Relaxed structures from a DFT study of Al substituting for Ti at the (011) twin boundary in C54 TiSi2

They can include metastable forms and reference structures, such as a clean host or a free molecule. Learned potentials proposed many of the starting structures, and made any amorphous part.

A bicrystal and its third vector (AlSi128Ti63), relaxed in r2SCAN:
192
Lattice="9.5577 5.9227 0 -9.5577 5.9227 0 0 0 23.9026" pbc="T T T"
Ti -0.639 1.709 0
Ti -4.143 4.671 0
Ti 0.637 4.671 0
Ti 5.414 4.67 0
Ti -5.418 7.632 0
Ti -0.641 7.632 0
Ti 4.139 7.632 0
Ti 0.638 10.593 0
Si -3.003 2.646 1.153
Si 1.777 2.646 1.154
Si -6.558 5.609 1.154
Si -1.78 5.608 1.153
Si 2.999 5.608 1.154
Si 7.778 5.61 1.154
Si -3.003 8.572 1.153
Si 1.778 8.571 1.154
Si 0.604 0.647 1.992
Si -5.385 3.608 1.991
Si -0.605 3.608 1.992
Si 4.173 3.608 1.991
Si -4.175 6.571 1.99
Si 0.603 6.571 1.993
Si 5.38 6.57 1.993
Si -0.606 9.531 1.991
Ti -1.78 1.572 3.026
Ti -3.003 4.535 3.026
Ti 1.777 4.535 3.028
Ti 6.556 4.535 3.028
Ti -6.556 7.495 3.025
Ti -1.778 7.495 3.024
Ti 2.999 7.495 3.027
Ti 1.777 10.457 3.027
Si 0.591 2.503 3.976
Si -5.366 5.468 3.976
Si -0.591 5.47 3.979
Si 4.189 5.466 3.979
Si -4.19 8.429 3.978
Si 0.585 8.428 3.979
Si 5.365 8.431 3.978
Si -0.591 11.39 3.976
Si -1.789 3.517 5.016
Si 2.994 3.517 5.018
Si -7.77 6.477 5.014
Si -2.99 6.48 5.019
Si 1.785 6.481 5.022
Si 6.561 6.476 5.017
Si -1.786 9.44 5.022
Si 2.993 9.444 5.019
Ti -0.597 1.48 5.972
Ti -4.182 4.44 5.975
Ti 0.597 4.434 5.966
Ti 5.376 4.436 5.977
Ti -5.373 7.399 5.975
Ti -0.596 7.402 5.989
Ti 4.177 7.401 5.976
Ti 0.596 10.363 5.969
Si -2.994 2.401 6.924
Si 1.79 2.397 6.924
Si -6.567 5.359 6.924
Si -1.787 5.357 6.926
Si 2.991 5.356 6.924
Si 7.767 5.36 6.924
Si -2.987 8.319 6.934
Si 1.786 8.324 6.926
Si 0.598 0.452 7.96
Si -5.371 3.415 7.973
Si -0.587 3.402 7.959
Si 4.186 3.41 7.966
Si -4.189 6.368 7.972
Si 0.597 6.379 7.985
Si 5.369 6.374 7.973
Si -0.591 9.346 7.979
Ti -1.784 1.381 8.917
Ti -2.996 4.34 8.925
Ti 1.777 4.337 8.915
Ti 6.568 4.343 8.928
Ti -6.56 7.306 8.922
Ti -1.777 7.292 8.934
Ti 2.996 7.309 8.932
Ti 1.776 10.266 8.922
Si -0.598 5.189 9.87
Si 0.589 8.215 9.927
Si -0.591 11.203 9.933
Si 0.603 2.301 9.96
Si -5.391 5.263 9.952
Si 4.188 5.258 9.952
Si -4.178 8.249 9.954
Si 5.388 8.219 9.952
Si -1.791 3.25 10.803
Si 2.987 3.269 10.798
Si -7.776 6.224 10.797
Si -3.099 6.223 10.768
Si 1.858 6.173 10.79
Si 6.569 6.219 10.799
Si -1.72 9.234 10.805
Si 2.997 9.192 10.802
Ti -0.63 1.235 11.952
Ti -4.13 4.197 11.952
Ti 0.626 4.205 11.952
Ti 5.43 4.177 11.952
Al -0.663 6.902 11.953
Ti -5.401 7.187 11.952
Ti 4.145 7.169 11.952
Ti 0.621 10.136 11.951
Si -1.79 3.25 13.1
Si 2.989 3.27 13.105
Si -7.775 6.223 13.107
Si -3.099 6.224 13.135
Si 1.856 6.172 13.114
Si 6.569 6.218 13.105
Si -1.719 9.234 13.1
Si 2.999 9.193 13.103
Si 0.604 2.3 13.944
Si -5.392 5.264 13.95
Si 4.187 5.26 13.95
Si -0.598 5.189 14.034
Si 0.59 8.214 13.976
Si 5.387 8.218 13.952
Si -4.179 8.25 13.95
Si -0.592 11.204 13.969
Ti -1.784 1.382 14.984
Ti -2.997 4.339 14.978
Ti 1.777 4.336 14.989
Ti 6.567 4.344 14.976
Ti -6.56 7.307 14.98
Ti -1.776 7.293 14.967
Ti 2.996 7.31 14.97
Ti 1.775 10.265 14.982
Si 0.597 0.451 15.944
Si -5.371 3.414 15.93
Si -0.588 3.4 15.943
Si 4.186 3.409 15.938
Si -4.189 6.367 15.932
Si 0.597 6.38 15.919
Si 5.369 6.374 15.932
Si -0.591 9.344 15.925
Si -2.994 2.401 16.978
Si 1.789 2.399 16.977
Si -6.566 5.359 16.979
Si -1.786 5.356 16.977
Si 2.991 5.355 16.98
Si 7.767 5.358 16.98
Si -2.987 8.32 16.968
Si 1.786 8.325 16.976
Ti -0.597 1.478 17.932
Ti -4.182 4.441 17.926
Ti 0.597 4.436 17.935
Ti 5.376 4.438 17.924
Ti -5.373 7.398 17.928
Ti -0.597 7.4 17.915
Ti 4.177 7.4 17.929
Ti 0.597 10.365 17.932
Si -1.788 3.516 18.888
Si 2.994 3.517 18.885
Si -7.77 6.478 18.887
Si -2.991 6.481 18.883
Si 1.785 6.482 18.88
Si 6.561 6.477 18.884
Si -1.787 9.44 18.881
Si 2.993 9.444 18.884
Si 0.591 2.504 19.927
Si -5.366 5.469 19.925
Si -0.59 5.471 19.922
Si 4.19 5.467 19.923
Si -4.19 8.431 19.925
Si 0.585 8.429 19.924
Si 5.365 8.432 19.925
Si -0.591 11.39 19.925
Ti -1.779 1.572 20.875
Ti -3.002 4.534 20.878
Ti 1.777 4.534 20.876
Ti 6.556 4.534 20.877
Ti -6.556 7.496 20.877
Ti -1.778 7.495 20.877
Ti 3 7.495 20.875
Ti 1.776 10.457 20.876
Si 0.604 0.647 21.911
Si -5.385 3.608 21.911
Si -0.605 3.608 21.911
Si 4.173 3.608 21.911
Si -4.175 6.571 21.912
Si 0.603 6.571 21.909
Si 5.38 6.57 21.909
Si -0.606 9.531 21.911
Si -3.003 2.646 22.749
Si 1.777 2.646 22.748
Si -6.558 5.609 22.748
Si -1.78 5.608 22.749
Si 2.999 5.608 22.748
Si 7.778 5.61 22.748
Si -3.003 8.572 22.749
Si 1.778 8.571 22.748

A bicrystal and its third vector (AlSi32Ti15), relaxed in r2SCAN:
{"group": "Pm", "cell": {"a": 4.779, "b": 23.9, "c": 5.923, "beta": 90.0}, "sites": [["Al", "1a", 0.8648, 0, 0.1779], ["Si", "2c", 0.1227, 0.3337, 0.4237], ["Si", "2c", 0.125, 0.0842, 0.3881], ["Si", "2c", 0.1264, 0.4168, 0.1097], ["Si", "2c", 0.1267, 0.1666, 0.0774], ["Si", "2c", 0.3661, 0.0501, 0.0395], ["Si", "2c", 0.3715, 0.4517, 0.4474], ["Si", "2c", 0.3733, 0.2901, 0.0949], ["Si", "2c", 0.3753, 0.2101, 0.4054], ["Si", "2c", 0.6262, 0.2108, 0.9043], ["Si", "2c", 0.6266, 0.2901, 0.5946], ["Si", "2c", 0.6274, 0.4517, 0.9473], ["Si", "2c", 0.6336, 0.0478, 0.5563], ["Si", "2c", 0.8729, 0.4168, 0.6093], ["Si", "2c", 0.8762, 0.0877, 0.8782], ["Si", "2c", 0.8766, 0.3336, 0.9239], ["Si", "2c", 0.8767, 0.1667, 0.5767], ["Ti", "1a", 0.1343, 0, 0.7056], ["Ti", "1b", 0.133, 0.5, 0.7888], ["Ti", "1b", 0.866, 0.5, 0.2888], ["Ti", "2c", 0.1259, 0.2503, 0.7497], ["Ti", "2c", 0.3716, 0.3733, 0.7662], ["Ti", "2c", 0.3739, 0.127, 0.7308], ["Ti", "2c", 0.626, 0.1257, 0.2331], ["Ti", "2c", 0.6277, 0.3734, 0.2659], ["Ti", "2c", 0.8751, 0.2498, 0.2504]]}
